Relaxed point defects in BaO (Fm-3m)

Each is one defect in a periodic cell, named by the atoms that it adds and removes. Nearby atoms may have rearranged, and its site needn't be the most stable one. Unless it was free, the lattice is the bulk crystal's, which may come from another functional.

One O vacancy (Ba32O31, net moment 1 μB), relaxed in r2SCAN+rVV10:
63
Lattice="0 11.0362 0 -11.0362 0 0 -11.0362 11.0362 11.0362" pbc="T T T"
O -8.277 0.017 0.017
Ba -5.518 0 0
O -2.759 0.007 0.007
Ba 0 0 0
O -11.019 2.759 0.017
O -5.535 2.759 0.017
O -8.277 5.501 0.017
Ba -5.518 5.518 0
O -2.759 5.511 0.007
Ba 0 5.518 0
O -11.029 8.277 0.007
O -5.525 8.277 0.007
Ba -11.164 2.759 2.759
Ba -5.39 2.759 2.759
O -2.759 2.759 2.759
O -11.019 5.501 2.759
O -5.535 5.501 2.759
Ba -8.277 5.646 2.759
Ba -2.759 5.55 2.759
Ba -11.068 8.277 2.759
O -8.277 8.277 2.759
Ba -5.486 8.277 2.759
O -2.759 8.277 2.759
Ba -8.277 10.909 2.759
Ba -2.759 11.004 2.759
O -11.019 11.054 2.759
O -5.535 11.054 2.759
O -13.795 5.511 5.511
Ba -11.036 5.518 5.518
O -8.277 5.501 5.501
Ba -5.518 5.518 5.518
Ba -13.795 8.277 5.532
O -11.029 8.277 5.511
O -5.525 8.277 5.511
O -13.795 11.043 5.511
Ba -11.036 11.036 5.518
Ba -5.518 11.036 5.518
O -8.277 11.054 5.501
O -11.019 13.795 5.501
O -5.535 13.795 5.501
Ba -8.277 8.277 5.55
Ba -13.795 13.795 5.55
Ba -8.277 13.795 5.646
Ba -16.541 8.277 8.277
O -13.795 8.277 8.277
Ba -11.05 8.277 8.277
O -8.277 8.277 8.277
O -16.561 11.043 8.277
Ba -13.795 11.023 8.277
O -11.029 11.043 8.277
Ba -8.277 11.004 8.277
Ba -16.522 13.795 8.277
O -13.795 13.795 8.277
Ba -11.068 13.795 8.277
O -8.277 13.795 8.277
O -16.561 16.547 8.277
O -11.029 16.547 8.277
Ba -13.795 16.568 8.277
Ba -8.277 16.587 8.277
Ba -19.313 13.795 10.909
Ba -13.795 13.795 11.004
Ba -19.313 19.313 11.004
Ba -13.795 19.313 11.023
